Relaxed structures: P4/mmm BaNb4O6(001) on Fddd TiSi2(010)

6 cells of BaNb4O6(001) on 5 of TiSi2(010), with [010] along [30-1]; the film is strained by +0.1% and −3.2% in the plane and +1.3% along its normal. The learned potential PET-MAD placed the film on the substrate, for up to three pairs of terminations. DFT then relaxed up to 6 Å on each side of the interface, with the rest of the substrate held and the rest of the film rigid, and the same atoms of each slab alone.

The interface (12 Ba, 48 Nb, 72 O, 60 Si and 30 Ti atoms), relaxed in r2SCAN+rVV10:
222
Lattice="7.1659 4.2541 0 -9.5545 8.5082 0 0 0 40.96" pbc="T T F"
Si -1.204 2.115 6.658
Si -3.593 6.37 6.658
Si 1.184 6.369 6.658
Si -5.982 10.623 6.658
Si -1.204 10.623 6.658
Ti -2.383 4.252 7.191
Ti 2.394 4.252 7.191
Ti -9.549 8.506 7.191
Ti -4.772 8.506 7.191
Ti 0.005 8.506 7.191
Si 1.194 2.13 7.933
Si -5.972 6.384 7.933
Si -1.194 6.384 7.933
Si 3.583 6.384 7.933
Si -3.583 10.638 7.933
Si -4.775 4.255 8.337
Si 0.002 4.255 8.337
Si 4.779 4.255 8.337
Si -7.164 8.509 8.337
Si -2.387 8.509 8.337
Ti -1.197 2.128 9.265
Ti 3.581 2.128 9.265
Ti -3.585 6.382 9.265
Ti 1.192 6.383 9.265
Ti -1.197 10.636 9.265
Si -0.001 0.001 9.948
Si -2.389 4.255 9.948
Si 2.388 4.255 9.948
Si -4.778 8.509 9.948
Si -0.001 8.509 9.948
Si 1.191 2.126 10.505
Si -5.975 6.38 10.505
Si -1.198 6.38 10.505
Si 3.579 6.38 10.505
Si -3.586 10.634 10.505
Ti -4.777 4.255 11.238
Ti 0 4.255 11.238
Ti 4.777 4.255 11.238
Ti -7.166 8.509 11.238
Ti -2.388 8.509 11.238
Si -1.194 2.127 11.963
Si 3.583 2.127 11.963
Si -3.583 6.381 11.963
Si 1.194 6.381 11.963
Si -1.194 10.635 11.963
Si 0 0 12.584
Si -2.389 4.254 12.584
Si 2.389 4.254 12.584
Si -4.777 8.508 12.584
Si 0 8.508 12.584
Ti -5.974 6.382 13.329
Ti -1.197 6.384 13.328
Ti 3.587 6.386 13.273
Ti -3.585 10.631 13.291
Ti 1.193 2.122 13.356
Si -0.013 4.25 14.038
Si 4.782 4.248 14.011
Si -4.757 4.258 14.034
Si -2.403 8.482 14.049
Si -7.168 8.519 14.059
Si 1.181 6.386 14.607
Si -1.222 10.605 14.577
Si -1.199 2.112 14.661
Si -3.57 6.367 14.747
Si -5.96 10.637 14.685
Ti 2.344 4.232 15.271
Ti 0.019 0.02 15.382
Ti -2.368 4.226 15.391
Ti -4.824 8.52 15.354
Ti 0.041 8.49 15.353
Si 3.423 6.402 15.794
Si -3.439 10.543 15.801
Si -6.25 6.513 15.891
Si -1.088 6.252 15.986
Si 1.204 2.159 16.184
Si 4.394 4.453 16.71
Si 0.004 4.195 16.803
Si -7.344 8.603 16.898
Si 1.819 8.924 17.127
Ti 1.266 6.403 17.448
Si -1.17 7.923 17.545
Si -3.304 8.953 17.487
Ti -1.194 2.049 17.589
Ti -5.771 10.519 17.569
Si -3.385 3.415 17.676
Ti -3.272 6.146 17.7
Ti -1.212 10.663 17.663
Si -3.337 12.05 17.655
Si -5.269 7.639 17.793
Si 2.305 4.109 17.898
Nb 4.089 5.363 19.467
O -1.183 2.143 19.645
Nb 0.568 3.287 19.64
Nb -6.926 8.239 19.614
Nb -4.892 4.602 19.685
Nb -3.41 10.395 19.654
O -3.152 5.84 19.764
O -1.454 11.238 19.762
O 1.543 1.485 19.941
O -0.368 5.07 19.92
Nb -1.294 6.9 19.92
O -5.29 9.528 19.906
O -5.984 6.339 20
O 0.511 7.833 20.032
O -2.427 8.613 20.04
O 5.106 3.68 20.052
O 2.379 4.313 20.099
O 3.13 7.031 20.107
O -0.203 0.415 21.886
O -2.188 3.961 21.886
Nb -3.186 5.742 21.924
O -4.177 7.525 21.932
Nb -1.586 11.409 21.948
Nb 1.58 1.484 21.975
Nb -1.191 2.188 21.952
O 3.374 2.55 22.031
Nb 5.163 3.63 22.044
Nb -0.382 5.013 21.997
Nb -5.971 6.487 21.982
Nb -2.387 8.591 22.031
Nb -5.208 9.287 22.001
O -0.586 9.645 22.007
Nb 2.365 4.3 22.092
O 1.399 6.087 22.078
Nb 3.202 7.13 22.095
Nb 0.396 7.859 22.082
Nb 0.591 3.247 24.04
Nb -4.962 4.688 24.045
Nb -1.398 6.8 24.039
Nb -6.971 8.225 24.027
Nb -3.381 10.357 24.039
O 1.557 1.464 24.132
O -1.19 2.184 24.073
O -0.437 5.004 24.133
Nb 4.189 5.382 24.063
O -3.19 5.747 24.068
O -5.975 6.456 24.138
O -5.189 9.299 24.129
O -1.593 11.412 24.082
O 5.195 3.619 24.182
O 2.389 4.31 24.215
O 3.209 7.167 24.213
O 0.4 7.868 24.191
O -2.41 8.57 24.167
Ba -0.195 0.423 26.161
Ba 3.387 2.55 26.161
O 0.599 3.258 26.161
Ba -2.186 3.968 26.161
O -4.974 4.676 26.161
O 4.182 5.385 26.161
Ba 1.397 6.095 26.161
O -1.391 6.803 26.161
Ba -4.176 7.513 26.161
O -6.965 8.222 26.161
Ba -0.594 9.64 26.161
O -3.382 10.348 26.161
O 1.595 1.486 28.182
O -1.192 2.195 28.19
O 5.178 3.613 28.182
O 2.391 4.322 28.19
O -0.396 5.031 28.182
O -3.182 5.74 28.19
O -5.969 6.449 28.182
O 3.187 7.159 28.182
O 0.401 7.867 28.19
O -2.386 8.576 28.182
O -5.173 9.285 28.19
O -1.59 11.412 28.19
Nb 0.599 3.258 28.265
Nb -4.974 4.676 28.265
Nb 4.182 5.385 28.265
Nb -1.391 6.803 28.265
Nb -6.965 8.222 28.265
Nb -3.382 10.348 28.265
O -0.201 0.422 30.334
Nb 1.596 1.481 30.304
Nb -1.188 2.2 30.303
O 3.382 2.549 30.334
Nb 5.179 3.608 30.304
O -2.192 3.967 30.334
Nb 2.395 4.327 30.303
Nb -0.394 5.026 30.304
Nb -3.178 5.745 30.303
O 1.391 6.094 30.334
Nb -5.968 6.444 30.304
Nb 3.189 7.153 30.304
O -4.182 7.512 30.334
Nb 0.405 7.872 30.303
Nb -2.385 8.571 30.304
Nb -5.169 9.29 30.303
O -0.599 9.639 30.334
Nb -1.586 11.417 30.303
O -1.195 2.196 32.445
Nb 0.599 3.26 32.367
O 2.388 4.323 32.445
Nb -4.975 4.678 32.367
Nb 4.181 5.387 32.367
O -3.185 5.741 32.445
Nb -1.392 6.805 32.367
O 0.398 7.868 32.445
Nb -6.965 8.223 32.367
O -5.176 9.286 32.445
Nb -3.383 10.35 32.367
O -1.593 11.413 32.445
O 1.594 1.487 32.451
O 5.177 3.614 32.451
O -0.396 5.032 32.451
O -5.969 6.45 32.451
O 3.187 7.159 32.451
O -2.386 8.577 32.451
Ba -0.195 0.426 34.344
Ba 3.388 2.553 34.344
Ba -2.185 3.971 34.344
Ba 1.398 6.098 34.344
Ba -4.176 7.516 34.344
Ba -0.593 9.643 34.344
O 0.587 3.257 34.432
O -4.986 4.675 34.432
O 4.17 5.384 34.432
O -1.403 6.802 34.432
O -6.976 8.22 34.432
O -3.394 10.347 34.432

The strained slab of P4/mmm BaNb4O6(001) alone (12 Ba, 48 Nb and 72 O atoms), relaxed in r2SCAN+rVV10:
132
Lattice="7.1659 4.2541 0 -9.5545 8.5082 0 0 0 28" pbc="T T F"
O 1.613 1.572 6.755
O -1.175 2.281 6.771
O 5.196 3.698 6.755
O 2.409 4.408 6.772
O -0.378 5.117 6.755
O -3.165 5.826 6.772
O -5.951 6.535 6.755
O 3.205 7.244 6.755
O 0.418 7.953 6.771
O -2.369 8.662 6.755
O -5.155 9.371 6.771
O -1.573 11.498 6.772
Nb 0.618 3.344 6.858
Nb -4.956 4.763 6.858
Nb 4.201 5.472 6.858
Nb -1.373 6.889 6.858
Nb -6.946 8.308 6.858
Nb -3.363 10.435 6.858
Nb 1.613 1.571 8.83
Nb -1.175 2.28 8.826
Nb 5.195 3.7 8.83
Nb 2.41 4.408 8.827
Nb -0.379 5.118 8.83
Nb -3.164 5.826 8.827
Nb -5.952 6.536 8.83
Nb 3.205 7.244 8.83
Nb 0.417 7.952 8.826
Nb -2.368 8.662 8.83
Nb -5.156 9.37 8.826
Nb -1.572 11.498 8.827
O -0.179 0.508 8.895
O 3.404 2.635 8.895
O -2.169 4.053 8.895
O 1.414 6.18 8.895
O -4.16 7.598 8.895
O -0.577 9.725 8.895
Nb 0.617 3.344 10.909
Nb -4.956 4.762 10.909
Nb 4.2 5.471 10.908
Nb -1.373 6.889 10.908
Nb -6.947 8.307 10.908
Nb -3.364 10.434 10.909
O 1.613 1.572 10.975
O -1.174 2.281 10.977
O 5.196 3.699 10.975
O 2.409 4.408 10.977
O -0.378 5.117 10.975
O -3.165 5.826 10.977
O -5.951 6.535 10.975
O 3.205 7.244 10.975
O 0.418 7.953 10.977
O -2.368 8.662 10.975
O -5.155 9.371 10.977
O -1.572 11.498 10.977
Ba -0.178 0.508 12.994
Ba 3.405 2.635 12.994
O 0.616 3.344 12.993
Ba -2.169 4.053 12.994
O -4.957 4.762 12.993
O 4.199 5.471 12.993
Ba 1.414 6.18 12.994
O -1.374 6.889 12.993
Ba -4.159 7.598 12.994
O -6.948 8.307 12.993
Ba -0.576 9.725 12.994
O -3.365 10.434 12.993
O 1.612 1.572 15.015
O -1.175 2.28 15.022
O 5.195 3.699 15.015
O 2.408 4.407 15.022
O -0.378 5.117 15.015
O -3.165 5.825 15.022
O -5.952 6.535 15.015
O 3.205 7.244 15.015
O 0.418 7.952 15.022
O -2.369 8.662 15.015
O -5.156 9.37 15.022
O -1.573 11.497 15.022
Nb 0.617 3.344 15.097
Nb -4.957 4.762 15.097
Nb 4.2 5.471 15.097
Nb -1.374 6.889 15.097
Nb -6.947 8.307 15.097
Nb -3.364 10.434 15.097
Nb 1.614 1.567 17.137
Nb -1.171 2.285 17.136
Nb 5.197 3.693 17.137
Nb 2.412 4.412 17.136
Nb -0.377 5.112 17.137
Nb -3.161 5.83 17.136
Nb -5.95 6.53 17.137
Nb 3.206 7.239 17.137
Nb 0.422 7.957 17.136
Nb -2.367 8.657 17.137
Nb -5.152 9.375 17.136
Nb -1.569 11.502 17.136
O -0.184 0.507 17.166
O 3.399 2.634 17.166
O -2.174 4.052 17.166
O 1.409 6.179 17.166
O -4.165 7.597 17.166
O -0.582 9.724 17.166
Nb 0.616 3.345 19.199
Nb -4.958 4.763 19.199
Nb 4.199 5.472 19.199
Nb -1.375 6.89 19.199
Nb -6.948 8.308 19.199
Nb -3.365 10.435 19.199
O 1.612 1.572 19.283
O -1.178 2.281 19.278
O 5.195 3.699 19.283
O 2.405 4.408 19.278
O -0.379 5.117 19.283
O -3.168 5.826 19.278
O -5.952 6.535 19.283
O 3.204 7.244 19.283
O 0.415 7.953 19.278
O -2.369 8.662 19.283
O -5.159 9.371 19.278
O -1.576 11.498 19.278
Ba -0.178 0.511 21.176
Ba 3.405 2.639 21.176
Ba -2.168 4.056 21.176
Ba 1.415 6.183 21.176
Ba -4.159 7.602 21.176
Ba -0.576 9.729 21.176
O 0.605 3.342 21.264
O -4.969 4.76 21.264
O 4.188 5.469 21.264
O -1.386 6.888 21.264
O -6.959 8.306 21.264
O -3.376 10.433 21.264

The interface (12 Ba, 48 Nb, 72 O, 60 Si and 30 Ti atoms), relaxed in r2SCAN+rVV10:
222
Lattice="7.1659 4.2541 0 -9.5545 8.5082 0 0 0 43.2" pbc="T T F"
Si -1.204 2.115 7.406
Si -3.593 6.37 7.406
Si 1.184 6.369 7.406
Si -5.982 10.623 7.406
Si -1.204 10.623 7.406
Ti -2.383 4.252 7.94
Ti 2.394 4.252 7.94
Ti -9.549 8.506 7.94
Ti -4.772 8.506 7.94
Ti 0.005 8.506 7.94
Si 1.194 2.13 8.681
Si -5.972 6.384 8.681
Si -1.194 6.384 8.681
Si 3.583 6.384 8.681
Si -3.583 10.638 8.681
Si -4.775 4.255 9.085
Si 0.002 4.255 9.085
Si 4.779 4.255 9.085
Si -7.164 8.509 9.085
Si -2.387 8.509 9.085
Ti -1.197 2.128 10.013
Ti 3.581 2.128 10.013
Ti -3.585 6.382 10.013
Ti 1.192 6.383 10.013
Ti -1.197 10.636 10.013
Si -0.001 0.001 10.696
Si -2.389 4.255 10.696
Si 2.388 4.255 10.696
Si -4.778 8.509 10.696
Si -0.001 8.509 10.696
Si 1.191 2.126 11.253
Si -5.975 6.38 11.253
Si -1.198 6.38 11.253
Si 3.579 6.38 11.253
Si -3.586 10.634 11.253
Ti -4.777 4.255 11.986
Ti 0 4.255 11.986
Ti 4.777 4.255 11.986
Ti -7.166 8.509 11.986
Ti -2.388 8.509 11.986
Si -1.194 2.127 12.711
Si 3.583 2.127 12.711
Si -3.583 6.381 12.711
Si 1.194 6.381 12.711
Si -1.194 10.635 12.711
Si 0 0 13.332
Si -2.389 4.254 13.332
Si 2.389 4.254 13.332
Si -4.777 8.508 13.332
Si 0 8.508 13.332
Ti 1.195 2.134 14.094
Ti -5.973 6.384 14.097
Ti -1.194 6.383 14.094
Ti 3.583 6.379 14.097
Ti -3.585 10.631 14.097
Si 4.781 4.25 14.81
Si -4.776 4.255 14.803
Si 0 4.259 14.806
Si -7.168 8.516 14.81
Si -2.388 8.507 14.799
Si -1.19 2.127 15.355
Si 3.585 2.13 15.407
Si -3.577 6.38 15.382
Si 1.19 6.383 15.391
Si -1.196 10.641 15.363
Ti 2.389 4.26 16.047
Ti -4.781 8.499 16.05
Ti -2.388 4.255 16.084
Ti 7.164 4.252 16.111
Ti -0.002 8.509 16.069
Si 1.201 2.151 16.966
Si -5.977 6.384 17.005
Si -1.195 6.383 16.952
Si 3.574 6.368 16.992
Si -3.607 10.607 16.973
Si -4.769 4.254 17.429
Si 4.798 4.233 17.508
Si -7.16 8.534 17.476
Si -2.355 8.498 17.522
Si -0.022 4.279 17.551
Ti -1.189 2.121 18.03
Ti -1.214 10.674 18.046
Ti -3.578 6.365 18.091
Ti 1.182 6.419 18.109
Ti 3.571 2.138 18.153
Si 2.404 4.305 18.603
Si -4.709 8.545 18.616
Si -2.441 4.177 18.734
Si 0.088 8.637 18.688
Si 0.068 0.07 18.791
Ba 0.731 2.971 21.403
Ba 4.322 5.134 21.415
Ba -1.263 6.516 21.42
Ba -6.829 7.933 21.413
Ba -3.243 10.097 21.424
Ba -4.848 4.402 21.457
O 3.521 2.246 21.584
O 1.493 5.895 21.608
O -4.013 7.129 21.621
O -0.083 0.15 21.664
O -2.003 3.651 21.661
O -0.514 9.438 21.652
Nb -0.068 0.146 23.606
O 1.727 1.211 23.567
O -1.058 1.913 23.602
Nb 3.516 2.269 23.57
O 5.304 3.33 23.569
Nb -2.045 3.686 23.608
O 2.52 4.049 23.56
O -0.259 4.76 23.574
O -3.046 5.45 23.594
Nb 1.524 5.825 23.576
O -5.84 6.17 23.575
O 3.321 6.881 23.571
Nb -4.042 7.224 23.581
O 0.529 7.604 23.585
O -2.259 8.296 23.57
O -5.037 8.998 23.566
Nb -0.474 9.37 23.601
O -1.464 11.143 23.602
Nb 1.735 1.214 25.698
Nb -1.06 1.916 25.717
O 0.732 2.982 25.695
Nb 5.3 3.33 25.698
Nb 2.523 4.043 25.697
O -4.843 4.399 25.695
Nb -0.26 4.757 25.703
O 4.313 5.107 25.696
Nb -3.054 5.466 25.711
Nb -5.836 6.173 25.702
O -1.26 6.526 25.698
Nb 3.315 6.878 25.701
Nb 0.534 7.586 25.708
O -6.833 7.945 25.696
Nb -2.257 8.297 25.703
Nb -5.044 9.009 25.7
O -3.252 10.07 25.695
Nb -1.46 11.134 25.716
Nb -0.065 0.145 27.745
Nb 3.518 2.272 27.745
Nb -2.056 3.69 27.745
Nb 1.527 5.817 27.745
Nb -4.046 7.235 27.745
Nb -0.463 9.362 27.745
O 1.727 1.208 27.819
O -1.064 1.916 27.827
O 5.31 3.335 27.819
O 2.519 4.043 27.827
O -0.264 4.753 27.819
O -3.054 5.461 27.827
O -5.837 6.171 27.819
O 3.319 6.88 27.819
O 0.529 7.588 27.827
O -2.254 8.298 27.819
O -5.045 9.006 27.827
O -1.462 11.133 27.827
O -0.066 0.144 29.847
O 3.517 2.271 29.847
Ba 0.732 2.981 29.848
O -2.057 3.689 29.847
Ba -4.841 4.399 29.848
Ba 4.315 5.108 29.848
O 1.526 5.816 29.847
Ba -1.259 6.526 29.848
O -4.047 7.234 29.847
Ba -6.832 7.944 29.848
O -0.464 9.362 29.847
Ba -3.249 10.071 29.848
Nb -0.065 0.144 31.917
O 1.727 1.206 31.858
O -1.063 1.916 31.856
Nb 3.518 2.271 31.917
O 5.31 3.333 31.858
Nb -2.055 3.689 31.917
O 2.52 4.043 31.856
O -0.264 4.751 31.858
O -3.053 5.461 31.856
Nb 1.528 5.816 31.917
O -5.837 6.169 31.858
O 3.319 6.878 31.858
Nb -4.046 7.234 31.917
O 0.53 7.588 31.856
O -2.254 8.296 31.858
O -5.044 9.006 31.856
Nb -0.463 9.361 31.917
O -1.461 11.133 31.856
O 0.729 2.978 33.9
O -4.844 4.396 33.9
O 4.312 5.104 33.9
O -1.261 6.522 33.9
O -6.835 7.941 33.9
O -3.252 10.068 33.9
Nb 1.724 1.207 34.029
Nb -1.058 1.909 34.019
Nb 5.307 3.334 34.029
Nb 2.525 4.037 34.019
Nb -0.266 4.752 34.029
Nb -3.048 5.455 34.019
Nb -5.84 6.17 34.029
Nb 3.317 6.879 34.029
Nb 0.535 7.582 34.019
Nb -2.257 8.297 34.029
Nb -5.039 9 34.019
Nb -1.456 11.127 34.019
Nb -0.063 0.15 35.975
Nb 3.52 2.277 35.975
Nb -2.053 3.695 35.975
Nb 1.53 5.822 35.975
Nb -4.044 7.24 35.975
Nb -0.461 9.367 35.975
O 1.723 1.209 36.085
O -1.064 1.917 36.105
O 5.306 3.336 36.085
O 2.519 4.044 36.105
O -0.267 4.754 36.085
O -3.054 5.462 36.105
O -5.841 6.172 36.085
O 3.316 6.881 36.085
O 0.529 7.589 36.105
O -2.258 8.299 36.085
O -5.045 9.007 36.105
O -1.462 11.134 36.105

The strained slab of P4/mmm BaNb4O6(001) alone (12 Ba, 48 Nb and 72 O atoms), relaxed in r2SCAN+rVV10:
132
Lattice="7.1659 4.2541 0 -9.5545 8.5082 0 0 0 28" pbc="T T F"
O -0.041 0.154 6.736
O 3.54 2.281 6.736
O -2.034 3.699 6.736
O 1.551 5.826 6.736
O -4.022 7.244 6.736
O -0.441 9.371 6.736
Ba 0.757 2.994 6.846
Ba -4.816 4.412 6.846
Ba 4.339 5.122 6.846
Ba -1.234 6.54 6.846
Ba -6.808 7.958 6.846
Ba -3.224 10.085 6.846
O 1.75 1.22 8.729
O -1.036 1.929 8.732
O 5.333 3.347 8.729
O 2.547 4.056 8.732
O -0.24 4.765 8.729
O -3.027 5.474 8.732
O -5.814 6.183 8.729
O 3.343 6.892 8.729
O 0.556 7.601 8.732
O -2.231 8.31 8.729
O -5.017 9.019 8.732
O -1.434 11.146 8.732
Nb -0.041 0.156 8.801
Nb 3.542 2.283 8.801
Nb -2.031 3.701 8.801
Nb 1.551 5.828 8.801
Nb -4.022 7.246 8.801
Nb -0.439 9.373 8.801
Nb 1.75 1.219 10.867
Nb -1.036 1.929 10.869
O 0.756 2.992 10.855
Nb 5.333 3.346 10.867
Nb 2.547 4.057 10.869
O -4.818 4.41 10.855
Nb -0.24 4.764 10.867
O 4.339 5.119 10.855
Nb -3.027 5.475 10.869
Nb -5.814 6.183 10.867
O -1.235 6.537 10.855
Nb 3.342 6.891 10.867
Nb 0.556 7.601 10.869
O -6.808 7.955 10.855
Nb -2.231 8.309 10.867
Nb -5.017 9.019 10.869
O -3.225 10.082 10.855
Nb -1.434 11.147 10.869
Nb -0.04 0.157 12.904
Nb 3.543 2.284 12.904
Nb -2.031 3.702 12.904
Nb 1.552 5.829 12.904
Nb -4.021 7.247 12.904
Nb -0.438 9.374 12.904
O 1.752 1.22 12.978
O -1.039 1.928 12.986
O 5.335 3.347 12.978
O 2.544 4.055 12.986
O -0.239 4.765 12.978
O -3.029 5.473 12.986
O -5.812 6.183 12.978
O 3.344 6.892 12.978
O 0.554 7.6 12.986
O -2.229 8.31 12.978
O -5.02 9.018 12.986
O -1.437 11.145 12.986
O -0.041 0.156 15.006
O 3.542 2.283 15.006
Ba 0.757 2.993 15.007
O -2.031 3.701 15.006
Ba -4.816 4.411 15.007
Ba 4.34 5.12 15.007
O 1.552 5.829 15.006
Ba -1.234 6.538 15.007
O -4.022 7.247 15.006
Ba -6.807 7.956 15.007
O -0.439 9.374 15.006
Ba -3.224 10.083 15.007
O 1.752 1.218 17.017
O -1.038 1.928 17.015
O 5.335 3.345 17.017
O 2.545 4.055 17.015
O -0.239 4.763 17.017
O -3.028 5.473 17.015
O -5.812 6.181 17.017
O 3.344 6.89 17.017
O 0.555 7.6 17.015
O -2.229 8.308 17.017
O -5.019 9.018 17.015
O -1.436 11.145 17.015
Nb -0.04 0.156 17.076
Nb 3.543 2.283 17.076
Nb -2.03 3.701 17.076
Nb 1.553 5.828 17.076
Nb -4.021 7.246 17.076
Nb -0.438 9.373 17.076
O 0.754 2.989 19.059
O -4.819 4.407 19.059
O 4.337 5.116 19.059
O -1.236 6.535 19.059
O -6.81 7.953 19.059
O -3.227 10.08 19.059
Nb 1.75 1.219 19.188
Nb -1.032 1.921 19.178
Nb 5.332 3.346 19.188
Nb 2.55 4.049 19.178
Nb -0.241 4.764 19.188
Nb -3.023 5.467 19.178
Nb -5.814 6.182 19.188
Nb 3.342 6.891 19.188
Nb 0.56 7.594 19.178
Nb -2.232 8.309 19.188
Nb -5.014 9.012 19.178
Nb -1.431 11.139 19.178
Nb -0.038 0.162 21.134
Nb 3.545 2.289 21.134
Nb -2.028 3.707 21.134
Nb 1.555 5.834 21.134
Nb -4.019 7.252 21.134
Nb -0.436 9.379 21.134
O 1.748 1.221 21.244
O 5.331 3.348 21.244
O -0.242 4.766 21.244
O -5.816 6.184 21.244
O 3.34 6.893 21.244
O -2.233 8.311 21.244
O -1.039 1.929 21.264
O 2.544 4.056 21.264
O -3.029 5.474 21.264
O 0.554 7.601 21.264
O -5.02 9.019 21.264
O -1.437 11.146 21.264
